Relaxed structures: R-3 CaSnO3(01-12) on F-43m InAs(110)

3 cells of CaSnO3(01-12) on 4 of InAs(110), with [01-1-1] along [001]; the film is strained by +4.3% and +1.5% in the plane and −2.4% along its normal. The learned potential PET-MAD placed the film on the substrate, for up to three pairs of terminations. DFT then relaxed up to 6 Å on each side of the interface, with the rest of the substrate held and the rest of the film rigid, and the same atoms of each slab alone.

The interface (44 As, 30 Ca, 44 In, 90 O and 30 Sn atoms), relaxed in r2SCAN+rVV10:
238
Lattice="0 6.0877 0 -17.2187 0 0 0 0 56" pbc="T T F"
As -15.061 1.722 6.968
As -10.756 1.722 6.968
As -6.452 1.722 6.968
As -2.147 1.722 6.968
In -17.216 0.433 7.7
In -12.911 0.433 7.7
In -8.607 0.433 7.7
In -4.302 0.433 7.7
In -15.057 3.034 9.279
In -10.752 3.034 9.279
In -6.447 3.034 9.279
In -2.143 3.034 9.279
As -17.21 4.554 9.401
As -12.905 4.554 9.401
As -8.6 4.554 9.401
As -4.296 4.554 9.401
As -15.062 1.553 11.495
As -10.758 1.553 11.495
As -6.453 1.553 11.495
As -2.148 1.553 11.495
In -17.215 0.021 11.554
In -12.911 0.021 11.554
In -8.606 0.021 11.554
In -4.301 0.021 11.554
In -15.066 3.044 13.671
In -10.762 3.044 13.671
In -6.457 3.044 13.671
In -2.152 3.044 13.671
As -12.914 4.566 13.671
As -8.609 4.566 13.671
As -4.305 4.566 13.671
As 0 4.566 13.671
In -12.914 0 15.823
In -8.609 0 15.823
In -4.305 0 15.823
In 0 0 15.823
As -15.066 1.522 15.823
As -10.762 1.522 15.823
As -6.457 1.522 15.823
As -2.152 1.522 15.823
In -15.066 3.044 17.976
In -10.762 3.044 17.976
In -6.457 3.044 17.976
In -2.152 3.044 17.976
As -12.914 4.566 17.976
As -8.609 4.566 17.976
As -4.305 4.566 17.976
As 0 4.566 17.976
In -12.914 0 20.128
In -8.609 0 20.128
In -4.305 0 20.128
In 0 0 20.128
As -15.066 1.522 20.128
As -10.762 1.522 20.128
As -6.457 1.522 20.128
As -2.152 1.522 20.128
In -15.066 3.044 22.28
In -10.762 3.044 22.28
In -6.457 3.044 22.28
In -2.152 3.044 22.28
As -12.914 4.566 22.28
As -8.609 4.566 22.28
As -4.305 4.566 22.28
As 0 4.566 22.28
In -17.199 0.11 24.293
As -2.227 1.427 24.279
As -15.004 1.546 24.436
In -4.409 6.032 24.444
In -12.846 0 24.474
As -6.504 1.518 24.452
As -10.742 1.581 24.528
In -8.63 6.029 24.515
As -0.073 4.503 26.283
In -2.213 2.951 26.361
In -14.995 3.294 26.413
As -4.314 4.474 26.565
As -8.543 4.455 26.695
In -6.398 2.838 26.751
In -10.789 3.074 26.773
As -12.881 4.742 26.785
In -0.151 0.402 27.854
In -4.072 0.107 28.521
As -15.442 1.905 28.605
In -8.615 0.097 28.688
As -2.082 1.81 28.667
In -13.37 0.42 28.842
As -10.877 1.488 28.908
As -6.295 1.466 28.982
O -3.525 5.698 30.646
O -14.363 5.764 30.653
O -8.903 5.688 30.771
O -13.626 2.45 31.123
O -8.096 2.546 31.22
Ca -6.903 4.565 31.212
Ca -1.354 4.638 31.151
Sn -15.42 1.441 31.287
O -2.476 2.594 31.315
Ca -12.56 4.507 31.311
Sn -9.794 1.433 31.427
Sn -4.087 1.368 31.546
O -17.189 0.333 31.913
O -16.728 2.99 31.906
O -5.276 2.945 32.061
O -11.44 0.293 32.186
O -10.965 2.975 32.173
O -5.761 0.301 32.252
Sn -12.671 1.847 32.847
Sn -1.145 1.911 32.769
Sn -6.988 1.886 32.856
Ca -15.482 4.728 32.882
Ca -3.987 4.625 32.974
Ca -9.659 4.714 32.958
O -14.561 0.939 33.137
O -2.946 0.81 33.184
O -8.787 0.921 33.215
O -13.382 3.858 33.401
O -7.552 3.901 33.404
O -1.787 3.925 33.377
O -0.469 1.96 34.697
O -12.006 1.942 34.768
O -6.22 1.97 34.758
O -16.527 4.873 34.949
O -10.806 4.865 34.966
O -5.048 4.869 34.972
Ca -15.539 1.125 35.177
Ca -9.842 1.133 35.189
Ca -4.069 1.099 35.176
Sn -12.656 3.93 35.294
Sn -6.905 3.935 35.312
Sn -1.158 3.939 35.293
O -13.853 5.495 35.931
O -8.113 5.495 35.931
O -2.374 5.495 35.931
O -14.338 2.85 36.114
O -8.598 2.85 36.114
O -2.859 2.85 36.114
Sn -15.532 4.423 36.759
Sn -9.793 4.423 36.759
Sn -4.053 4.423 36.759
Ca -12.639 1.144 36.887
Ca -6.899 1.144 36.887
Ca -1.16 1.144 36.887
O -11.637 3.47 37.08
O -5.898 3.47 37.08
O -0.158 3.47 37.08
O -16.229 0.297 37.303
O -10.489 0.297 37.303
O -4.749 0.297 37.303
O -14.831 4.523 38.687
O -9.091 4.523 38.687
O -3.352 4.523 38.687
O -13.683 1.35 38.91
O -7.943 1.35 38.91
O -2.204 1.35 38.91
Ca -12.681 3.676 39.102
Ca -6.941 3.676 39.102
Ca -1.202 3.676 39.102
Sn -15.528 0.398 39.231
Sn -9.789 0.398 39.231
Sn -4.049 0.398 39.231
O -16.723 1.971 39.875
O -10.983 1.971 39.875
O -5.243 1.971 39.875
O -17.208 5.414 40.057
O -11.468 5.414 40.057
O -5.729 5.414 40.057
Sn -12.662 0.9 40.703
Sn -6.923 0.9 40.703
Sn -1.183 0.9 40.703
Ca -15.509 3.708 40.831
Ca -9.769 3.708 40.831
Ca -4.03 3.708 40.831
O -14.507 6.035 41.023
O -8.768 6.035 41.023
O -3.028 6.035 41.023
O -13.359 2.861 41.246
O -7.619 2.861 41.246
O -1.88 2.861 41.246
O -11.961 1 42.63
O -6.221 1 42.63
O -0.482 1 42.63
O -16.552 3.914 42.853
O -10.813 3.914 42.853
O -5.073 3.914 42.853
Ca -15.551 0.153 43.046
Ca -9.811 0.153 43.046
Ca -4.072 0.153 43.046
Sn -12.658 2.962 43.175
Sn -6.919 2.962 43.175
Sn -1.179 2.962 43.175
O -13.853 4.536 43.819
O -8.113 4.536 43.819
O -2.374 4.536 43.819
O -14.338 1.891 44.001
O -8.598 1.891 44.001
O -2.859 1.891 44.001
Sn -15.539 3.45 44.649
Sn -9.799 3.45 44.649
Sn -4.059 3.45 44.649
Ca -12.629 0.179 44.725
Ca -6.889 0.179 44.725
Ca -1.15 0.179 44.725
O -11.644 2.501 44.965
O -5.905 2.501 44.965
O -0.165 2.501 44.965
O -16.259 5.387 45.212
O -10.52 5.387 45.212
O -4.78 5.387 45.212
O -13.732 0.322 46.648
O -7.992 0.322 46.648
O -2.253 0.322 46.648
O -14.887 3.495 46.586
O -9.148 3.495 46.586
O -3.408 3.495 46.586
Ca -12.673 2.749 47.017
Ca -6.933 2.749 47.017
Ca -1.194 2.749 47.017
Sn -15.541 5.481 47.14
Sn -9.801 5.481 47.14
Sn -4.062 5.481 47.14
O -16.686 0.997 47.809
O -10.947 0.997 47.809
O -5.207 0.997 47.809
O -17.217 4.471 48.047
O -11.477 4.471 48.047
O -5.738 4.471 48.047
Sn -12.75 6.059 48.415
Sn -7.01 6.059 48.415
Sn -1.271 6.059 48.415
Ca -15.37 2.74 48.77
Ca -9.631 2.74 48.77
Ca -3.891 2.74 48.77
O -14.414 4.936 48.827
O -8.674 4.936 48.827
O -2.934 4.936 48.827
O -13.38 1.743 49.037
O -7.64 1.743 49.037
O -1.9 1.743 49.037

The strained slab of R-3 CaSnO3(01-12) alone (30 Ca, 90 O and 30 Sn atoms), relaxed in r2SCAN+rVV10:
150
Lattice="0 6.0877 0 -17.2187 0 0 0 0 32" pbc="T T F"
O -14.802 5.641 6.94
O -9.062 5.641 6.94
O -3.323 5.641 6.94
O -13.781 2.448 7.145
O -8.041 2.448 7.145
O -2.301 2.447 7.145
Ca -12.813 4.64 7.209
Ca -7.074 4.641 7.209
Ca -1.334 4.64 7.209
Sn -15.436 1.318 7.562
Sn -9.696 1.319 7.562
Sn -3.957 1.319 7.562
O -16.705 2.908 7.92
O -10.965 2.908 7.92
O -5.226 2.907 7.92
O -11.501 0.3 8.158
O -5.761 0.3 8.158
O -0.022 0.3 8.158
Sn -12.646 1.906 8.825
Sn -6.906 1.906 8.825
Sn -1.166 1.906 8.825
Ca -15.516 4.625 8.958
Ca -9.776 4.625 8.958
Ca -4.037 4.625 8.958
O -14.462 0.991 9.326
O -8.722 0.991 9.326
O -2.982 0.991 9.326
O -13.297 3.893 9.386
O -7.558 3.893 9.386
O -1.818 3.893 9.386
O -11.928 1.998 10.749
O -6.189 1.998 10.749
O -0.449 1.998 10.749
O -16.546 4.88 11.004
O -10.806 4.88 11.004
O -5.067 4.88 11.004
Ca -15.562 1.116 11.251
Ca -9.822 1.116 11.251
Ca -4.082 1.116 11.251
Sn -12.65 3.933 11.323
Sn -6.911 3.933 11.323
Sn -1.171 3.933 11.323
O -13.851 5.492 11.966
O -8.111 5.492 11.966
O -2.372 5.492 11.966
O -14.336 2.847 12.149
O -8.597 2.847 12.149
O -2.857 2.847 12.149
Sn -15.53 4.421 12.794
Sn -9.791 4.421 12.794
Sn -4.051 4.421 12.794
Ca -12.637 1.141 12.922
Ca -6.897 1.141 12.922
Ca -1.158 1.141 12.922
O -11.635 3.468 13.114
O -5.896 3.468 13.114
O -0.156 3.468 13.114
O -16.227 0.294 13.338
O -10.487 0.294 13.338
O -4.747 0.294 13.338
O -14.829 4.521 14.722
O -9.089 4.521 14.722
O -3.35 4.521 14.722
O -13.681 1.347 14.945
O -7.941 1.347 14.945
O -2.201 1.347 14.945
Ca -12.679 3.673 15.137
Ca -6.939 3.673 15.137
Ca -1.2 3.673 15.137
Sn -15.526 0.395 15.266
Sn -9.787 0.395 15.266
Sn -4.047 0.395 15.266
O -16.721 1.968 15.91
O -10.981 1.968 15.91
O -5.241 1.968 15.91
O -17.206 5.411 16.092
O -11.466 5.411 16.092
O -5.727 5.411 16.092
Sn -12.661 0.898 16.738
Sn -6.921 0.898 16.738
Sn -1.181 0.898 16.738
Ca -15.507 3.706 16.866
Ca -9.767 3.706 16.866
Ca -4.028 3.706 16.866
O -14.505 6.032 17.058
O -8.766 6.032 17.058
O -3.026 6.032 17.058
O -13.357 2.859 17.282
O -7.617 2.859 17.282
O -1.878 2.859 17.282
O -11.959 0.997 18.665
O -6.219 0.997 18.665
O -0.48 0.997 18.665
O -16.55 3.912 18.889
O -10.811 3.912 18.889
O -5.071 3.912 18.889
Ca -15.549 0.15 19.081
Ca -9.809 0.15 19.081
Ca -4.069 0.15 19.081
Sn -12.656 2.959 19.21
Sn -6.917 2.959 19.21
Sn -1.177 2.959 19.21
O -13.851 4.533 19.854
O -8.111 4.533 19.854
O -2.372 4.533 19.854
O -14.336 1.888 20.036
O -8.597 1.888 20.036
O -2.857 1.888 20.036
Sn -15.537 3.447 20.684
Sn -9.797 3.447 20.684
Sn -4.057 3.447 20.684
Ca -12.627 0.176 20.76
Ca -6.887 0.176 20.76
Ca -1.148 0.176 20.76
O -11.642 2.498 21
O -5.903 2.498 21
O -0.163 2.498 21
O -16.257 5.384 21.247
O -10.518 5.384 21.247
O -4.778 5.384 21.247
O -14.885 3.492 22.621
O -9.146 3.492 22.621
O -3.406 3.492 22.621
O -13.73 0.319 22.683
O -7.99 0.319 22.683
O -2.251 0.319 22.683
Ca -12.671 2.747 23.052
Ca -6.931 2.747 23.052
Ca -1.192 2.747 23.052
Sn -15.539 5.478 23.175
Sn -9.799 5.478 23.175
Sn -4.06 5.478 23.175
O -16.684 0.994 23.844
O -10.945 0.994 23.844
O -5.205 0.994 23.844
O -17.215 4.468 24.082
O -11.475 4.468 24.082
O -5.736 4.468 24.082
Sn -12.748 6.056 24.45
Sn -7.008 6.056 24.45
Sn -1.269 6.056 24.45
Ca -15.368 2.737 24.805
Ca -9.629 2.737 24.805
Ca -3.889 2.737 24.805
O -14.412 4.933 24.862
O -8.672 4.933 24.862
O -2.932 4.933 24.862
O -13.378 1.74 25.072
O -7.638 1.74 25.072
O -1.898 1.74 25.072
